Relaxed surfaces of Ca2SrZn4N4O (R3m)

Miller indices refer to the conventional cell with roughly a = 3.5 Å, c = 44.9 Å. A slab's termination, or an adsorbate's site, needn't be the most stable one. Unless it was free, the lattice is the bulk crystal's, which may come from another functional.

A (01-18) slab (8 Ca, 16 N, 4 O, 4 Sr and 16 Zn atoms), relaxed in r2SCAN with the first 22 atoms held:
48
Lattice="3.4705 0 0 0 16.9728 0 0 0 25.1572" pbc="T T F"
Zn 0 11.298 10.504
Sr 1.735 1.645 11.016
N 0 3.648 10.952
N 1.735 10.298 11.105
O 0 16.787 11.172
Ca 0 8.454 11.254
N 1.735 6.609 11.402
Ca 1.735 15.11 11.41
N 0 13.265 11.558
Zn 0 5.61 12.004
Zn 1.735 12.264 12.159
Zn 0 3.225 12.999
Zn 1.735 9.879 13.154
N 1.735 2.229 13.602
Sr 0 0.225 13.665
N 0 8.878 13.754
O 1.735 15.368 13.821
Ca 1.735 7.035 13.903
N 0 5.189 14.051
Ca 0 13.691 14.059
N 1.735 11.846 14.207
Zn 1.735 4.191 14.653
Zn 0 6.063 8.007
Sr 0 3.055 8.208
Zn 1.735 12.697 8.175
N 1.735 5.056 8.261
N 0 11.679 8.448
Ca 1.735 9.814 8.508
O 1.735 1.249 8.556
Ca 0 16.522 8.737
N 0 7.999 8.785
N 1.735 14.656 8.945
Zn 1.735 7.111 9.436
Zn 0 13.778 9.58
Zn 1.735 4.618 10.334
Zn 0 10.839 14.791
Zn 1.735 1.694 15.584
Zn 0 8.377 15.732
N 0 0.824 16.245
N 1.735 7.496 16.378
O 0 13.94 16.457
Sr 1.735 15.769 16.501
N 1.735 3.805 16.708
Ca 0 5.674 16.65
Ca 1.735 12.314 16.675
N 0 10.455 16.843
Zn 0 2.79 16.984
Zn 1.735 9.453 17.145

A (11-20) slab (12 Ca, 24 N, 6 O, 6 Sr and 24 Zn atoms), relaxed in r2SCAN:
72
Lattice="6.011 0 0 2.0037 14.9613 0 0 0 24.0762" pbc="T T F"
Sr 2.092 8.906 7.463
Ca 5.961 5.889 7.74
Ca 2.006 14.954 7.714
O 4.069 7.295 7.766
N 6.017 10.698 7.765
N 4.007 1.647 7.86
Zn 2.053 2.267 7.932
N 1.981 4.279 7.852
Zn 4.083 11.306 7.944
Zn 5.944 12.705 7.891
N 3.991 13.318 7.854
Zn 3.92 3.658 7.953
O 1.061 7.364 9.15
Ca 3.002 6.005 9.267
Sr 5.045 8.822 9.266
Ca 5.007 14.956 9.33
N 0.965 1.444 9.428
N 5.034 4.477 9.436
N 2.967 10.455 9.375
N 7.038 13.486 9.413
Zn 5.048 2.069 9.534
Zn 0.969 3.876 9.541
Zn 7.049 11.073 9.467
Zn 2.962 12.875 9.532
Zn 3.974 3.814 11.146
Sr 2.021 8.795 11.134
Zn 6.004 12.775 11.139
N 3.996 1.575 11.221
Zn 1.996 2.145 11.158
N 1.983 4.392 11.227
Ca 5.957 5.965 11.222
O 4.019 7.306 11.209
N 6.018 10.57 11.196
Zn 4.017 11.118 11.16
N 4 13.355 11.222
Ca 8.007 14.941 11.233
N 4.988 4.392 12.849
Ca 5.001 14.941 12.843
N 0.99 1.575 12.855
Zn 5.002 2.145 12.919
Zn 0.969 3.814 12.93
Ca 2.952 5.965 12.854
O 1.013 7.306 12.867
Sr 5.026 8.795 12.942
N 3.013 10.57 12.88
Zn 7.023 11.118 12.916
Zn 2.999 12.775 12.937
N 7.006 13.355 12.854
Zn 2.043 2.069 14.542
Zn 3.974 3.876 14.536
Zn 5.968 12.875 14.544
N 3.971 1.444 14.648
N 2.028 4.477 14.64
Zn 4.044 11.073 14.609
N 5.973 10.455 14.701
N 4.032 13.486 14.663
Ca 8.012 14.956 14.746
Ca 6.008 6.005 14.809
Sr 2.039 8.822 14.81
O 4.067 7.364 14.926
Zn 5.059 2.267 16.144
Zn 0.915 3.658 16.123
Zn 7.089 11.306 16.132
N 1.002 1.647 16.216
N 4.987 4.279 16.225
Zn 2.938 12.705 16.185
N 6.997 13.318 16.223
Ca 2.956 5.889 16.336
O 1.063 7.295 16.31
N 3.011 10.698 16.311
Ca 5.012 14.954 16.362
Sr 5.097 8.906 16.613

A (0001) slab (2 Ca, 4 N, 1 O, 1 Sr and 4 Zn atoms), relaxed in r2SCAN with the first 4 atoms held:
12
Lattice="3.4705 0 0 -1.7352 3.0055 0 0 0 28.7282" pbc="T T F"
Sr 1.735 1.002 12.76
N 0 2.004 14.497
Zn 0 0 15.089
Zn 0 2.004 16.723
Zn 0 0 7.765
N 1.735 1.002 8.272
Ca 0 2.004 9.856
O 0 0 11.222
N 0 0 17.318
Ca 1.735 1.002 18.873
N 0 2.004 20.457
Zn 0 0 20.962

A (0 1 -1 11) slab (10 Ca, 20 N, 5 O, 5 Sr and 20 Zn atoms), relaxed in r2SCAN with the first 24 atoms held:
60
Lattice="3.4705 0 0 1.7352 18.5818 0 0 0 26.8548" pbc="T T F"
N 3.47 7.255 11.443
Zn 1.735 15.694 11.438
Ca 1.735 9.102 11.56
O 3.47 10.796 11.563
Sr 1.735 12.63 11.67
Zn 1.735 6.179 11.895
N 3.47 14.622 11.893
Zn 1.735 3.676 12.54
N 1.735 17.488 12.76
Ca 1.735 0.754 12.876
N 3.47 2.6 12.992
Zn 3.47 16.415 13.213
N 1.735 5.473 13.863
Zn 3.47 13.911 13.858
Ca 3.47 7.32 13.98
O 1.735 9.014 13.983
Sr 3.47 10.848 14.089
Zn 3.47 4.397 14.315
N 1.735 12.84 14.313
Zn 3.47 1.893 14.96
N 3.47 15.706 15.18
Ca 1.735 17.554 15.296
N 1.735 0.818 15.412
Zn 1.735 14.632 15.633
Ca 1.735 4.303 7.907
Zn 1.735 7.216 7.998
N 3.47 2.546 8.088
N 3.47 6.193 8.144
Zn 1.735 1.586 8.339
N 1.735 9.029 9.069
Ca 3.47 10.851 9.113
Sr 3.47 14.367 9.085
O 1.735 12.58 9.186
Zn 3.47 17.328 9.274
N 1.735 16.353 9.426
Zn 3.47 8.034 9.562
Zn 3.47 5.458 10.093
N 1.735 0.593 10.266
Ca 3.47 2.595 10.449
N 1.735 4.402 10.573
Zn 1.735 18.259 10.839
N 3.47 3.675 16.297
Zn 1.735 12.067 16.257
O 3.47 7.203 16.448
Ca 1.735 5.564 16.462
Sr 1.735 8.985 16.542
Zn 1.735 2.629 16.722
N 3.47 11.156 16.856
Zn 1.735 0.074 17.294
N 1.735 14.01 17.627
Zn 3.47 13.021 17.81
Ca 3.47 15.881 17.834
N 1.735 17.658 17.8
N 1.735 1.895 18.692
Ca 3.47 3.768 18.816
O 1.735 5.358 18.831
Zn 3.47 10.075 18.775
Zn 3.47 0.876 18.871
N 1.735 9.117 19.034
Sr 3.47 7.193 19.205
